Relaxed surfaces of Ti2C (Fd-3m)

Miller indices refer to the conventional cell with roughly a = 8.6 Å. A slab's termination, or an adsorbate's site, needn't be the most stable one. Unless it was free, the lattice is the bulk crystal's, which may come from another functional.

A (111) slab (8 C and 16 Ti atoms), relaxed in RPBE with the first 12 atoms held:
24
Lattice="6.1512 0 0 -3.0756 5.3271 0 0 0 23.4561" pbc="T T F"
Ti -0.089 1.724 6.119
Ti 3.164 1.724 6.119
Ti 1.538 4.542 6.119
Ti -1.538 4.439 6.185
C 3.077 0.001 7.312
C 6.15 0.001 7.312
C 4.613 2.662 7.312
Ti 1.538 0.794 8.545
Ti 4.613 0.888 8.478
Ti -0.081 3.598 8.545
Ti 3.157 3.598 8.545
C -1.538 4.439 9.834
Ti 1.538 2.664 11.129
Ti -1.538 2.751 11.105
Ti -3 5.284 11.105
Ti -0.075 5.284 11.105
C 1.538 0.889 12.338
C 0.001 3.551 12.338
C 3.075 3.551 12.338
Ti -1.538 4.439 13.463
Ti 0.107 1.837 13.577
Ti 2.969 1.837 13.577
Ti 1.538 4.316 13.577
C 1.538 2.664 14.676

A (111) slab (8 C and 16 Ti atoms), relaxed in RPBE with the first 12 atoms held:
24
Lattice="6.1512 0 0 -3.0756 5.3271 0 0 0 23.4561" pbc="T T F"
C 1.538 2.664 6.258
Ti 0.105 1.836 7.358
Ti 2.971 1.836 7.358
Ti 1.538 4.318 7.358
Ti -1.538 4.439 7.476
C 1.538 0.888 8.611
C 0 3.551 8.611
C 3.076 3.551 8.611
Ti 1.538 2.664 9.767
Ti -1.538 2.757 9.834
Ti -2.994 5.28 9.834
Ti -0.081 5.28 9.834
C -1.538 4.439 11.108
Ti 1.538 0.8 12.393
Ti -0.076 3.595 12.393
Ti 3.152 3.595 12.393
Ti 4.613 0.888 12.451
C 3.078 0.001 13.624
C 6.149 0.001 13.624
C 4.613 2.661 13.624
Ti -1.538 4.439 14.749
Ti -0.091 1.723 14.817
Ti 3.166 1.723 14.817
Ti 1.538 4.544 14.817

A (111) slab with Cl added as an adsorbate (8 C, 1 Cl and 16 Ti atoms), relaxed in RPBE with the first 12 atoms held:
25
Lattice="6.1512 0 0 -3.0756 5.3271 0 0 0 23.4561" pbc="T T F"
C 1.538 2.664 6.258
Ti 0.105 1.836 7.358
Ti 2.971 1.836 7.358
Ti 1.538 4.318 7.358
Ti -1.538 4.439 7.476
C 1.538 0.888 8.611
C 0 3.551 8.611
C 3.076 3.551 8.611
Ti 1.538 2.664 9.767
Ti -1.538 2.757 9.834
Ti -2.994 5.28 9.834
Ti -0.081 5.28 9.834
C -1.538 4.441 11.106
Ti 1.538 0.803 12.398
Ti 4.613 0.889 12.443
Ti -0.08 3.587 12.391
Ti 3.156 3.587 12.391
C 4.614 2.65 13.619
C -3.072 5.321 13.618
C -0.003 5.321 13.618
Ti -1.538 4.421 14.744
Ti 1.538 4.513 14.748
Ti -0.121 1.686 14.846
Ti 3.198 1.685 14.846
Cl 1.538 0.99 16.605

A (111) slab with Cl added as an adsorbate (8 C, 1 Cl and 16 Ti atoms), relaxed in RPBE with the first 12 atoms held:
25
Lattice="6.1512 0 0 -3.0756 5.3271 0 0 0 23.4561" pbc="T T F"
Ti -0.089 1.724 6.119
Ti 3.164 1.724 6.119
Ti 1.538 4.542 6.119
Ti -1.538 4.439 6.185
C 3.077 0.001 7.312
C 6.15 0.001 7.312
C 4.613 2.662 7.312
Ti 1.538 0.794 8.545
Ti 4.613 0.888 8.478
Ti -0.081 3.598 8.545
Ti 3.157 3.598 8.545
C -1.538 4.439 9.834
Ti -1.538 2.742 11.094
Ti -3.008 5.288 11.094
Ti -0.068 5.288 11.094
Ti 1.538 2.663 11.152
C 1.538 0.887 12.341
C -0.001 3.552 12.341
C 3.077 3.552 12.341
Ti -1.538 4.439 13.413
Ti 0.102 1.834 13.58
Ti 2.974 1.834 13.58
Ti 1.538 4.322 13.58
C 1.538 2.663 14.668
Cl 4.614 0.888 15.243

A (111) slab with Cl added as an adsorbate (8 C, 1 Cl and 16 Ti atoms), relaxed in RPBE with the first 12 atoms held:
25
Lattice="6.1512 0 0 -3.0756 5.3271 0 0 0 23.4561" pbc="T T F"
C 1.538 2.664 6.258
Ti 0.105 1.836 7.358
Ti 2.971 1.836 7.358
Ti 1.538 4.318 7.358
Ti -1.538 4.439 7.476
C 1.538 0.888 8.611
C 0 3.551 8.611
C 3.076 3.551 8.611
Ti 1.538 2.664 9.767
Ti -1.538 2.757 9.834
Ti -2.994 5.28 9.834
Ti -0.081 5.28 9.834
C -1.538 4.439 11.103
Ti 1.538 0.804 12.385
Ti -0.072 3.593 12.385
Ti 3.148 3.593 12.384
Ti 4.613 0.887 12.467
C 3.076 0 13.625
C 6.15 0 13.623
C 4.613 2.662 13.623
Ti -1.539 4.439 14.696
Ti -0.098 1.719 14.819
Ti 3.174 1.719 14.822
Ti 1.538 4.553 14.822
Cl 1.534 2.661 16.536
